Relaxed structures from a DFT study of the Ca vacancy on Ca-terminated C15 Al2Ca(111)

They can include metastable forms and reference structures, such as a clean host or a free molecule. Learned potentials proposed many of the starting structures, and made any amorphous part.

A slab (Al36Ca23), relaxed in r2SCAN with the first 24 atoms held:
59
Lattice="5.6448 -9.7771 0 5.6448 9.7771 0 0 0 25" pbc="T T F"
Ca 5.645 -3.259 6.5
Ca 2.822 1.629 6.5
Ca 8.467 1.629 6.5
Ca 5.645 6.518 6.5
Al 5.645 -6.518 7.076
Al 2.822 -1.629 7.076
Al 8.467 -1.63 7.076
Al 5.645 3.259 7.076
Ca 2.822 -4.888 7.652
Ca 0 0 7.652
Ca 5.645 0 7.652
Ca 2.822 4.888 7.652
Al 4.234 -7.333 9.381
Al 5.645 -4.888 9.381
Al 1.411 -2.444 9.381
Al 4.234 -2.444 9.381
Al 7.056 -2.444 9.381
Al 2.822 0 9.381
Al 8.467 0 9.381
Al 1.411 2.444 9.381
Al 4.234 2.444 9.381
Al 7.056 2.444 9.381
Al 5.645 4.888 9.381
Al 4.234 7.333 9.381
Ca 5.649 0.003 11.091
Ca 11.285 0.003 11.091
Ca 2.822 4.889 11.087
Ca 8.467 4.883 11.091
Al 5.647 -3.26 11.725
Al 2.822 1.632 11.725
Al 5.642 6.517 11.725
Al 8.467 1.63 11.761
Ca 2.822 -1.63 12.208
Ca 5.645 -6.518 12.259
Ca 8.467 -1.63 12.26
Ca 5.644 3.259 12.259
Al 4.205 -4.108 13.967
Al 7.077 -4.086 13.981
Al 5.66 -1.588 13.967
Al 1.368 0.807 13.967
Al 4.277 0.807 13.967
Al 7.036 0.803 14.02
Al 9.899 0.803 14.02
Al 2.822 3.283 13.981
Al 8.467 3.282 14.02
Al 4.212 5.691 13.981
Al 7.084 5.669 13.967
Al 5.63 8.189 13.967
Ca 2.823 -1.63 15.557
Ca 5.807 -6.425 15.74
Ca 8.467 -1.816 15.741
Ca 5.483 3.352 15.741
Al 5.57 -3.216 16.135
Al 2.822 1.542 16.135
Al 5.72 6.561 16.135
Al 8.467 1.629 16.251
Ca 2.823 -4.88 16.842
Ca 0.008 -0.005 16.842
Ca 5.636 -0.005 16.842

A slab (Al36Ca23), relaxed in r2SCAN with the first 24 atoms held:
59
Lattice="5.6448 -9.7771 0 5.6448 9.7771 0 0 0 25" pbc="T T F"
Ca 5.645 -3.259 6.5
Ca 2.822 1.629 6.5
Ca 8.467 1.629 6.5
Ca 5.645 6.518 6.5
Al 5.645 -6.518 7.076
Al 2.822 -1.629 7.076
Al 8.467 -1.63 7.076
Al 5.645 3.259 7.076
Ca 2.822 -4.888 7.652
Ca 0 0 7.652
Ca 5.645 0 7.652
Ca 2.822 4.888 7.652
Al 4.234 -7.333 9.381
Al 5.645 -4.888 9.381
Al 1.411 -2.444 9.381
Al 4.234 -2.444 9.381
Al 7.056 -2.444 9.381
Al 2.822 0 9.381
Al 8.467 0 9.381
Al 1.411 2.444 9.381
Al 4.234 2.444 9.381
Al 7.056 2.444 9.381
Al 5.645 4.888 9.381
Al 4.234 7.333 9.381
Ca 0 0 11.077
Ca 5.645 0.011 11.091
Ca 2.832 4.883 11.091
Ca 8.458 4.883 11.091
Al 5.645 -3.259 11.728
Al 2.831 1.634 11.73
Al 8.459 1.635 11.729
Al 5.644 6.509 11.729
Ca 5.645 -6.508 12.222
Ca 2.832 -1.635 12.223
Ca 8.458 -1.634 12.222
Ca 5.644 3.259 12.405
Al 1.37 0.791 13.942
Al 9.919 0.791 13.942
Al 5.645 8.195 13.942
Al 4.202 -4.093 14.008
Al 7.087 -4.092 14.008
Al 5.645 -1.593 14.008
Al 4.246 0.789 13.957
Al 7.044 0.789 13.957
Al 2.806 3.283 13.956
Al 8.483 3.282 13.957
Al 4.205 5.706 13.957
Al 7.084 5.705 13.957
Ca 5.644 -6.481 15.646
Ca 2.856 -1.649 15.647
Ca 8.434 -1.648 15.646
Al 2.741 1.583 16.128
Al 8.549 1.582 16.129
Al 5.644 6.612 16.128
Al 5.646 -3.26 16.218
Ca 5.645 0.385 16.748
Ca 3.153 4.697 16.748
Ca 8.135 4.697 16.748
Ca 0 0 16.838
